Relaxed structures: amorphous AlHoO3 on GaN

The learned potential PET-MAD made the insulator by melting and quenching. DFT then relaxed each cell, the stacks only partly.

A periodic stack with two interfaces, and hydrogen caps where the channel is cut (Al23Ga120H18Ho23N120O78), relaxed in r2SCAN:
382
Lattice="9.5674 5.5237 0 -9.5674 5.5237 0 0 0 46.3699" pbc="T T T"
Ga -0.014 0.026 0.025
Ga -1.596 2.78 0.023
Ga 1.664 2.841 0.044
Ga 4.783 2.796 0.002
Ga 6.38 5.552 0.045
Ga -4.751 2.761 0.064
Ga 3.184 5.567 0.091
Ga -1.597 8.325 0.066
Ga 1.586 8.304 0.057
N 0.04 1.891 0.602
N -7.973 4.638 0.602
N -4.82 4.623 0.556
N -1.608 4.64 0.594
N 1.568 4.68 0.646
N -6.349 7.361 0.637
N -3.198 7.366 0.597
N -3.176 1.857 0.695
N 4.783 4.636 0.661
N 7.967 4.641 0.689
N -0.013 7.406 0.669
N 3.207 7.399 0.681
Ga -4.793 4.615 2.547
Ga -3.187 1.843 2.621
Ga 0.005 1.849 2.58
Ga -7.966 4.613 2.567
Ga -1.597 4.615 2.557
Ga 1.582 4.616 2.595
Ga 4.786 4.605 2.608
Ga 7.974 4.608 2.618
Ga -6.371 7.354 2.578
Ga -3.193 7.36 2.572
Ga -0.001 7.365 2.601
Ga 3.192 7.37 2.621
N 0 0 3.237
N -4.784 2.762 3.237
N -1.595 2.762 3.237
N 1.595 2.762 3.237
N 4.784 2.762 3.237
N -6.378 5.524 3.237
N -3.189 5.524 3.237
N 0 5.524 3.237
N 3.189 5.524 3.237
N 6.378 5.524 3.237
N -1.595 8.286 3.237
N 1.595 8.286 3.237
Ga 0 0 5.194
Ga -4.784 2.762 5.194
Ga -1.595 2.762 5.194
Ga 1.595 2.762 5.194
Ga 4.784 2.762 5.194
Ga -6.378 5.524 5.194
Ga -3.189 5.524 5.194
Ga 0 5.524 5.194
Ga 3.189 5.524 5.194
Ga 6.378 5.524 5.194
Ga -1.595 8.286 5.194
Ga 1.595 8.286 5.194
N -3.189 1.841 5.834
N 0 1.841 5.834
N 3.189 1.841 5.834
N -7.973 4.603 5.834
N -4.784 4.603 5.834
N -1.595 4.603 5.834
N 1.595 4.603 5.834
N 4.784 4.603 5.834
N 7.973 4.603 5.834
N -3.189 7.365 5.834
N 0 7.365 5.834
N 3.189 7.365 5.834
Ga -3.189 1.841 7.791
Ga 0 1.841 7.791
Ga 3.189 1.841 7.791
Ga -7.973 4.603 7.791
Ga -4.784 4.603 7.791
Ga -1.595 4.603 7.791
Ga 1.595 4.603 7.791
Ga 4.784 4.603 7.791
Ga 7.973 4.603 7.791
Ga -3.189 7.365 7.791
Ga 0 7.365 7.791
Ga 3.189 7.365 7.791
N 0 0 8.432
N -4.784 2.762 8.432
N -1.595 2.762 8.432
N 1.595 2.762 8.432
N 4.784 2.762 8.432
N -6.378 5.524 8.432
N -3.189 5.524 8.432
N 0 5.524 8.432
N 3.189 5.524 8.432
N 6.378 5.524 8.432
N -1.595 8.286 8.432
N 1.595 8.286 8.432
Ga 0 0 10.389
Ga -4.784 2.762 10.389
Ga -1.595 2.762 10.389
Ga 1.595 2.762 10.389
Ga 4.784 2.762 10.389
Ga -6.378 5.524 10.389
Ga -3.189 5.524 10.389
Ga 0 5.524 10.389
Ga 3.189 5.524 10.389
Ga 6.378 5.524 10.389
Ga -1.595 8.286 10.389
Ga 1.595 8.286 10.389
N -3.189 1.841 11.029
N 0 1.841 11.029
N 3.189 1.841 11.029
N -7.973 4.603 11.029
N -4.784 4.603 11.029
N -1.595 4.603 11.029
N 1.595 4.603 11.029
N 4.784 4.603 11.029
N 7.973 4.603 11.029
N -3.189 7.365 11.029
N 0 7.365 11.029
N 3.189 7.365 11.029
H -3.189 1.841 12.049
H 0 1.841 12.049
H 3.189 1.841 12.049
H -7.973 4.603 12.049
H -1.595 4.603 12.049
H 4.784 4.603 12.049
H -3.189 7.365 12.049
H 0 7.365 12.049
H 3.189 7.365 12.049
H -3.189 1.841 16.009
H 0 1.841 16.009
H 3.189 1.841 16.009
H -7.973 4.603 16.009
H -1.595 4.603 16.009
H 4.784 4.603 16.009
H -3.189 7.365 16.009
H 0 7.365 16.009
H 3.189 7.365 16.009
N -3.189 1.841 17.029
N 0 1.841 17.029
N 3.189 1.841 17.029
N -7.973 4.603 17.029
N -4.784 4.603 17.029
N -1.595 4.603 17.029
N 1.595 4.603 17.029
N 4.784 4.603 17.029
N 7.973 4.603 17.029
N -3.189 7.365 17.029
N 0 7.365 17.029
N 3.189 7.365 17.029
Ga 0 0 17.669
Ga -4.784 2.762 17.669
Ga -1.595 2.762 17.669
Ga 1.595 2.762 17.669
Ga 4.784 2.762 17.669
Ga -6.378 5.524 17.669
Ga -3.189 5.524 17.669
Ga 0 5.524 17.669
Ga 3.189 5.524 17.669
Ga 6.378 5.524 17.669
Ga -1.595 8.286 17.669
Ga 1.595 8.286 17.669
N 0 0 19.626
N -4.784 2.762 19.626
N -1.595 2.762 19.626
N 1.595 2.762 19.626
N 4.784 2.762 19.626
N -6.378 5.524 19.626
N -3.189 5.524 19.626
N 0 5.524 19.626
N 3.189 5.524 19.626
N 6.378 5.524 19.626
N -1.595 8.286 19.626
N 1.595 8.286 19.626
Ga -3.189 1.841 20.266
Ga 0 1.841 20.266
Ga 3.189 1.841 20.266
Ga -7.973 4.603 20.266
Ga -4.784 4.603 20.266
Ga -1.595 4.603 20.266
Ga 1.595 4.603 20.266
Ga 4.784 4.603 20.266
Ga 7.973 4.603 20.266
Ga -3.189 7.365 20.266
Ga 0 7.365 20.266
Ga 3.189 7.365 20.266
N -3.189 1.841 22.223
N 0 1.841 22.223
N 3.189 1.841 22.223
N -7.973 4.603 22.223
N -4.784 4.603 22.223
N -1.595 4.603 22.223
N 1.595 4.603 22.223
N 4.784 4.603 22.223
N 7.973 4.603 22.223
N -3.189 7.365 22.223
N 0 7.365 22.223
N 3.189 7.365 22.223
Ga 0 0 22.863
Ga -4.784 2.762 22.863
Ga -1.595 2.762 22.863
Ga 1.595 2.762 22.863
Ga 4.784 2.762 22.863
Ga -6.378 5.524 22.863
Ga -3.189 5.524 22.863
Ga 0 5.524 22.863
Ga 3.189 5.524 22.863
Ga 6.378 5.524 22.863
Ga -1.595 8.286 22.863
Ga 1.595 8.286 22.863
N 0 0 24.82
N -4.784 2.762 24.82
N -1.595 2.762 24.82
N 1.595 2.762 24.82
N 4.784 2.762 24.82
N -6.378 5.524 24.82
N -3.189 5.524 24.82
N 0 5.524 24.82
N 3.189 5.524 24.82
N 6.378 5.524 24.82
N -1.595 8.286 24.82
N 1.595 8.286 24.82
Ga 0.004 1.828 25.442
Ga 4.781 4.598 25.45
Ga 3.197 1.845 25.482
Ga -4.791 4.596 25.484
Ga -1.601 4.613 25.476
Ga 1.599 4.617 25.477
Ga -3.191 7.366 25.457
Ga -0.004 7.362 25.481
Ga 3.194 7.36 25.476
Ga 6.362 7.37 25.462
Ga -1.581 10.108 25.471
Ga 1.599 10.115 25.496
N 0.006 1.78 27.383
N 3.199 1.867 27.45
N -4.829 4.574 27.429
N -1.623 4.596 27.447
N 1.612 4.626 27.439
N 4.816 4.579 27.378
N -3.204 7.344 27.373
N -0.019 7.318 27.43
N 3.208 7.32 27.4
N 6.345 7.362 27.421
N -1.544 10.047 27.428
N 1.611 10.064 27.477
Ga -1.605 2.731 27.945
Ga 1.568 2.768 27.995
Ga 6.407 5.485 27.956
Ga -6.386 5.54 28.1
Ga -3.256 5.528 28.082
Ga -0.003 5.5 28.084
Ga 3.265 5.491 28.098
Ga -1.619 8.19 28.106
Ga 1.597 8.181 28.1
Ga -4.73 8.295 28.072
Ga 4.739 8.272 28.124
Ga 0.035 10.982 28.071
O 6.793 5.503 29.731
O -1.37 2.533 29.79
O 1.377 2.997 29.824
O -3.739 5.707 29.829
O 5.015 2.937 29.926
O 3.692 5.584 29.917
O -6.643 5.832 29.915
O -1.795 7.615 29.874
O 1.608 7.677 29.851
O -0.231 5.21 29.983
O -9.518 5.537 30.044
O 4.417 8.317 29.99
Al -1.48 0.883 30.466
Al 3.125 7.151 30.52
Al -0.115 3.534 30.582
Al -0.891 6.527 30.947
Al -3.43 7.271 30.873
Al -7.974 5.427 31.024
Ho 3.101 2.478 31.056
Ho -4.914 4.622 31.331
Ho 5.599 4.992 31.472
O -7.107 4.153 31.884
O -2.309 6.141 31.987
O 7.295 6.584 31.987
O -4.874 6.805 31.964
O -2.94 8.748 32.107
O 1.597 1.225 32.171
O -0.137 7.405 32.223
O -0.421 3.242 32.254
O 3.03 6.787 32.287
O 3.504 3.92 32.628
Al -2.026 2.606 32.812
O -3.302 3.826 32.755
Al -1.514 8.237 33.054
Ho 1.604 8.256 33.16
Al 3.478 5.506 33.407
Al -2.884 5.4 33.608
O 5.247 5.547 33.67
O -0.398 9.354 33.811
Ho -4.735 7.855 34.003
Ho 0.851 1.885 34.083
O -2.433 7.34 34.301
O -1.504 2.264 34.432
O -4.493 5.686 34.416
O 2.916 2.017 35.041
O -1.619 4.97 34.956
O 3.176 5.8 35.132
O 2.14 8.945 35.19
O -8.7 5.643 35.256
Al 4.952 5.422 35.414
Al 0.364 9.364 35.404
O 0.041 7.434 35.632
Ho -6.243 5.239 35.746
Al -1.519 6.655 35.651
Al -1.394 3.342 35.771
O 5.055 3.68 35.84
O -0.025 2.369 36.463
O 5.885 6.086 36.744
Ho 1.722 6.519 36.881
Al 0.477 0.659 36.954
O -0.328 9.884 36.99
O -2.52 6.74 37.088
Ho 3.077 2.991 37.213
O -2.162 3.74 37.328
O -4.735 4.449 37.25
O 1.567 4.45 37.367
O -7.335 6.341 37.385
Ho 6.503 4.026 37.515
Al -3.2 5.211 37.671
Ho 5.265 7.838 38
O 3.179 7.47 38.123
O 0.251 7.291 38.445
Al -0.05 9.005 38.527
Ho -0.37 3.039 38.648
O 4.739 4.018 38.578
O 0.025 0.852 38.705
O -5.426 6.894 39.134
O -1.653 9.243 39.296
O -3.064 5.435 39.444
Ho -7.493 6.09 39.627
O 1.194 9.586 39.595
O -2.009 2.014 39.789
O 2.077 2.956 39.789
O -0.414 4.66 40.014
Ho -1.128 6.586 39.993
O 4.899 7.669 40.117
Al -4.574 5.822 40.196
Ho 2.691 8.093 40.249
Ho 4.18 3.117 40.383
Ho 8.526 5.56 40.627
O -5.831 4.723 40.775
Al -3.206 2.222 41.027
Ho 1.338 4.512 41.206
O 1.031 6.773 41.301
O 0.84 0.683 41.476
O -4.444 6.89 41.64
O 3.341 4.068 42.185
O -1.608 6.539 42.211
O 6.929 6.478 42.181
O -1.154 9.531 42.323
O -3.32 3.381 42.404
O 3.229 8.118 42.454
O 0.236 3.366 42.579
Ho -5.279 4.462 42.911
Ho 0.094 7.674 43.087
Ho -1.46 4.499 43.208
Ho 1.059 1.451 43.388
Ho -3.264 7.422 43.355
Al -3.101 1.836 43.708
Al 3.387 3.943 43.903
Al 7.968 4.733 43.851
Al 3.23 7.302 43.967
O -6.585 5.61 44.321
O -3.389 5.544 44.386
O 4.807 3.078 44.525
O 9.374 5.583 44.538
O -0.239 5.843 44.478
O 4.834 7.957 44.541
O -1.838 2.753 44.575
O 2.06 3.023 44.624
O 3.281 5.616 44.55
O 6.606 5.693 44.566
O 1.75 8 44.627
O -1.663 8.577 44.593
Ga -6.416 5.564 46.169
Ga -3.219 5.521 46.262
Ga -0.02 5.602 46.274

A periodic stack with two interfaces, and hydrogen caps where the channel is cut (Al23Ga120H18Ho23N120O78), relaxed in r2SCAN:
382
Lattice="9.5674 5.5237 0 -9.5674 5.5237 0 0 0 45.8831" pbc="T T T"
Ga -4.793 2.824 0.035
Ga 4.802 2.808 0.04
Ga 9.511 5.517 0.034
Ga 1.592 8.286 0.042
Ga -6.37 5.539 0.059
N -0.015 1.846 0.589
N -3.202 1.85 0.598
N 3.153 1.88 0.559
N -1.629 4.572 0.578
N 1.59 4.58 0.579
N 7.926 4.582 0.615
N 0.022 7.326 0.632
N 3.184 7.362 0.617
N 1.571 10.136 0.64
N -4.8 4.641 0.708
N 4.759 4.628 0.703
N -3.204 7.353 0.664
Ga -3.184 1.845 2.569
Ga 0 1.851 2.559
Ga 3.179 1.855 2.558
Ga -7.976 4.605 2.602
Ga -4.781 4.612 2.621
Ga -1.604 4.596 2.558
Ga 1.597 4.596 2.556
Ga 4.782 4.61 2.617
Ga 7.962 4.598 2.581
Ga -3.192 7.36 2.593
Ga 0.003 7.356 2.59
Ga 3.19 7.361 2.583
N 0 0 3.237
N -4.784 2.762 3.237
N -1.595 2.762 3.237
N 1.595 2.762 3.237
N 4.784 2.762 3.237
N -6.378 5.524 3.237
N -3.189 5.524 3.237
N 0 5.524 3.237
N 3.189 5.524 3.237
N 6.378 5.524 3.237
N -1.595 8.286 3.237
N 1.595 8.286 3.237
Ga 0 0 5.194
Ga -4.784 2.762 5.194
Ga -1.595 2.762 5.194
Ga 1.595 2.762 5.194
Ga 4.784 2.762 5.194
Ga -6.378 5.524 5.194
Ga -3.189 5.524 5.194
Ga 0 5.524 5.194
Ga 3.189 5.524 5.194
Ga 6.378 5.524 5.194
Ga -1.595 8.286 5.194
Ga 1.595 8.286 5.194
N -3.189 1.841 5.835
N 0 1.841 5.835
N 3.189 1.841 5.835
N -7.973 4.603 5.835
N -4.784 4.603 5.835
N -1.595 4.603 5.835
N 1.595 4.603 5.835
N 4.784 4.603 5.835
N 7.973 4.603 5.835
N -3.189 7.365 5.835
N 0 7.365 5.835
N 3.189 7.365 5.835
Ga -3.189 1.841 7.792
Ga 0 1.841 7.792
Ga 3.189 1.841 7.792
Ga -7.973 4.603 7.792
Ga -4.784 4.603 7.792
Ga -1.595 4.603 7.792
Ga 1.595 4.603 7.792
Ga 4.784 4.603 7.792
Ga 7.973 4.603 7.792
Ga -3.189 7.365 7.792
Ga 0 7.365 7.792
Ga 3.189 7.365 7.792
N 0 0 8.432
N -4.784 2.762 8.432
N -1.595 2.762 8.432
N 1.595 2.762 8.432
N 4.784 2.762 8.432
N -6.378 5.524 8.432
N -3.189 5.524 8.432
N 0 5.524 8.432
N 3.189 5.524 8.432
N 6.378 5.524 8.432
N -1.595 8.286 8.432
N 1.595 8.286 8.432
Ga 0 0 10.389
Ga -4.784 2.762 10.389
Ga -1.595 2.762 10.389
Ga 1.595 2.762 10.389
Ga 4.784 2.762 10.389
Ga -6.378 5.524 10.389
Ga -3.189 5.524 10.389
Ga 0 5.524 10.389
Ga 3.189 5.524 10.389
Ga 6.378 5.524 10.389
Ga -1.595 8.286 10.389
Ga 1.595 8.286 10.389
N -3.189 1.841 11.029
N 0 1.841 11.029
N 3.189 1.841 11.029
N -7.973 4.603 11.029
N -4.784 4.603 11.029
N -1.595 4.603 11.029
N 1.595 4.603 11.029
N 4.784 4.603 11.029
N 7.973 4.603 11.029
N -3.189 7.365 11.029
N 0 7.365 11.029
N 3.189 7.365 11.029
H -3.189 1.841 12.049
H 0 1.841 12.049
H 3.189 1.841 12.049
H -7.973 4.603 12.049
H -1.595 4.603 12.049
H 4.784 4.603 12.049
H -3.189 7.365 12.049
H 0 7.365 12.049
H 3.189 7.365 12.049
H -3.189 1.841 16.009
H 0 1.841 16.009
H 3.189 1.841 16.009
H -7.973 4.603 16.009
H -1.595 4.603 16.009
H 4.784 4.603 16.009
H -3.189 7.365 16.009
H 0 7.365 16.009
H 3.189 7.365 16.009
N -3.189 1.841 17.029
N 0 1.841 17.029
N 3.189 1.841 17.029
N -7.973 4.603 17.029
N -4.784 4.603 17.029
N -1.595 4.603 17.029
N 1.595 4.603 17.029
N 4.784 4.603 17.029
N 7.973 4.603 17.029
N -3.189 7.365 17.029
N 0 7.365 17.029
N 3.189 7.365 17.029
Ga 0 0 17.669
Ga -4.784 2.762 17.669
Ga -1.595 2.762 17.669
Ga 1.595 2.762 17.669
Ga 4.784 2.762 17.669
Ga -6.378 5.524 17.669
Ga -3.189 5.524 17.669
Ga 0 5.524 17.669
Ga 3.189 5.524 17.669
Ga 6.378 5.524 17.669
Ga -1.595 8.286 17.669
Ga 1.595 8.286 17.669
N 0 0 19.626
N -4.784 2.762 19.626
N -1.595 2.762 19.626
N 1.595 2.762 19.626
N 4.784 2.762 19.626
N -6.378 5.524 19.626
N -3.189 5.524 19.626
N 0 5.524 19.626
N 3.189 5.524 19.626
N 6.378 5.524 19.626
N -1.595 8.286 19.626
N 1.595 8.286 19.626
Ga -3.189 1.841 20.266
Ga 0 1.841 20.266
Ga 3.189 1.841 20.266
Ga -7.973 4.603 20.266
Ga -4.784 4.603 20.266
Ga -1.595 4.603 20.266
Ga 1.595 4.603 20.266
Ga 4.784 4.603 20.266
Ga 7.973 4.603 20.266
Ga -3.189 7.365 20.266
Ga 0 7.365 20.266
Ga 3.189 7.365 20.266
N -3.189 1.841 22.223
N 0 1.841 22.223
N 3.189 1.841 22.223
N -7.973 4.603 22.223
N -4.784 4.603 22.223
N -1.595 4.603 22.223
N 1.595 4.603 22.223
N 4.784 4.603 22.223
N 7.973 4.603 22.223
N -3.189 7.365 22.223
N 0 7.365 22.223
N 3.189 7.365 22.223
Ga 0 0 22.863
Ga -4.784 2.762 22.863
Ga -1.595 2.762 22.863
Ga 1.595 2.762 22.863
Ga 4.784 2.762 22.863
Ga -6.378 5.524 22.863
Ga -3.189 5.524 22.863
Ga 0 5.524 22.863
Ga 3.189 5.524 22.863
Ga 6.378 5.524 22.863
Ga -1.595 8.286 22.863
Ga 1.595 8.286 22.863
N 0 0 24.82
N -4.784 2.762 24.82
N -1.595 2.762 24.82
N 1.595 2.762 24.82
N 4.784 2.762 24.82
N -6.378 5.524 24.82
N -3.189 5.524 24.82
N 0 5.524 24.82
N 3.189 5.524 24.82
N 6.378 5.524 24.82
N -1.595 8.286 24.82
N 1.595 8.286 24.82
Ga -3.185 1.84 25.44
Ga -4.785 4.603 25.421
Ga 0.019 1.836 25.498
Ga 3.187 1.841 25.5
Ga -7.97 4.605 25.5
Ga -1.585 4.607 25.462
Ga 1.596 4.593 25.514
Ga 4.788 4.609 25.468
Ga -3.192 7.372 25.472
Ga -0.006 7.374 25.499
Ga 3.177 7.366 25.454
Ga -1.587 10.122 25.493
N -4.758 4.575 27.332
N -3.161 1.843 27.374
N -1.551 4.62 27.409
N 4.811 4.639 27.427
N -3.221 7.368 27.425
N 3.161 7.372 27.39
N 0.058 1.823 27.464
N -7.939 4.619 27.479
N 1.623 4.582 27.515
N -6.359 7.352 27.469
N -0.024 7.405 27.457
N -1.572 10.113 27.459
Ga -1.558 2.759 27.99
Ga -3.189 5.503 27.964
Ga 3.209 5.561 28.049
Ga 6.434 5.559 28.046
Ga 4.797 8.266 27.952
Ga 4.771 2.797 28.065
Ga -6.284 5.488 28.062
Ga 0.027 5.566 28.101
Ga 1.585 8.297 28.116
Ga 0.015 11.03 28.134
Ga -1.658 8.267 28.169
Ga 1.633 2.731 28.251
O -1.557 2.692 29.807
O -3.341 5.346 29.794
O 4.627 8.277 29.768
O 4.733 3.142 29.93
O -5.978 5.345 29.924
O 6.41 5.601 29.939
O -0.056 5.662 29.92
O 3.507 5.765 29.938
O -1.977 8.223 29.993
O 1.63 8.225 29.973
O -0.008 10.901 30.026
O 1.842 2.498 30.087
Al 4.949 4.832 30.469
Al 3.137 7.496 30.719
Al -4.8 4.249 30.781
Ho -1.687 4.428 30.981
Ho -7.634 6.036 31.104
Ho -1.569 1.035 31.245
Ho -3.748 7.164 31.215
Ho -0.406 8.913 31.313
Al 0.607 5.997 31.549
O 3.827 8.697 31.946
Ho 2.615 3.483 31.952
O 0.364 4.303 31.991
O -3.727 4.946 32.127
O 2.145 6.668 32.052
O 4.736 4.608 32.19
O -0.774 6.847 32.248
O -6.005 7.054 32.358
O -1.909 2.794 32.537
O 0.447 1.543 32.565
O 1.31 9.985 32.605
O 8.395 4.928 32.735
O -3.044 8.08 33.065
Al -0.147 3.151 33.287
Al 5.596 3.941 33.592
Ho 2.455 8.497 33.596
Al -9.255 5.609 33.667
O 1.555 3.447 33.942
Ho -3.398 3.784 34.069
Ho -1.556 7.021 34.382
O 4.238 3.303 34.504
O -1.104 3.999 34.554
Ho -5.633 6.415 34.632
O 0.712 7.542 34.605
O -5.602 3.96 34.884
O 6.399 4.873 34.881
O -7.838 5.632 35.02
O -3.368 5.768 34.956
O -0.539 0.962 35.094
Al 2.693 3.748 35.167
Al 7.373 6.195 35.554
O -3.228 2.059 35.746
O 2.558 2.308 36.15
O 2.341 5.29 36.062
Al 1.06 6.672 36.064
Al 0.957 1.353 36.212
Al -0.784 4.134 36.258
O -2.545 8.003 36.311
O -0.479 5.878 36.369
Al 6.295 4.027 36.511
O 0.097 2.807 37.048
Ho -6.629 4.163 37.041
O -5.314 6.111 36.988
O 7.476 5.306 37.127
O -2.272 4.099 37.16
Ho -3.109 6.112 37.235
O 1.744 7.782 37.218
O 4.764 4.308 37.295
Al -3.351 2.768 37.364
Al 3.206 5.018 37.582
Al 3.144 1.822 37.823
O -7.936 6.168 37.819
O -4.797 3.459 38.021
O 2.532 3.593 38.464
Al 7.222 5.669 38.832
O 6.418 7.197 38.776
O 3.338 6.058 38.98
Ho 0.518 3.349 39.263
O -5.394 7.317 39.305
O 2.705 9.461 39.349
O 6.551 4.094 39.367
O 0.03 5.491 39.367
Ho 1.252 7.334 39.384
O -2.887 5.411 39.517
Ho 4.412 3.954 39.866
Ho -8.529 5.306 39.9
Ho 4.534 7.629 39.873
O -0.145 8.884 39.876
Ho -4.972 5.275 40.012
O 8.337 5.719 40.242
Al -1.388 5.412 40.463
Al -1.67 9.377 40.497
O 1.417 1.956 40.58
O -0.676 4.028 41.455
O -1.53 6.836 41.476
O 1.859 7.173 41.465
O -4.971 3.565 41.593
O 4.858 6.026 41.609
O 4.122 3.452 41.876
O -7.873 5.187 41.898
O -4.948 6.154 41.992
O -2.325 9.491 42.081
Ho 2.684 1.794 42.326
Ho 7.798 5.996 42.761
Ho 3.529 7.376 42.821
Ho -3.247 7.481 42.823
Ho 0.105 7.057 42.858
Al -4.849 4.71 43.147
Al 4.746 4.673 43.107
Al -0.228 3.646 43.16
Al -8.05 4.655 43.51
O 1.308 2.803 43.79
O -1.451 2.549 43.88
O -0.021 5.221 43.989
O 3.412 5.542 44.007
O -3.522 5.566 44.03
O 6.162 5.571 44.019
O 1.593 8.452 44.001
O -0.033 10.865 44.043
O 4.976 3.113 44.136
O -4.939 3.185 44.136
O -6.508 5.435 44.058
O -1.49 7.814 44.123
Ga 1.547 2.768 45.705
Ga -1.624 2.729 45.76
Ga -3.224 5.528 45.846
Ga -0.026 5.478 45.858
Ga 3.197 5.505 45.853
Ga 6.312 5.516 45.873
Ga -1.602 8.239 45.877
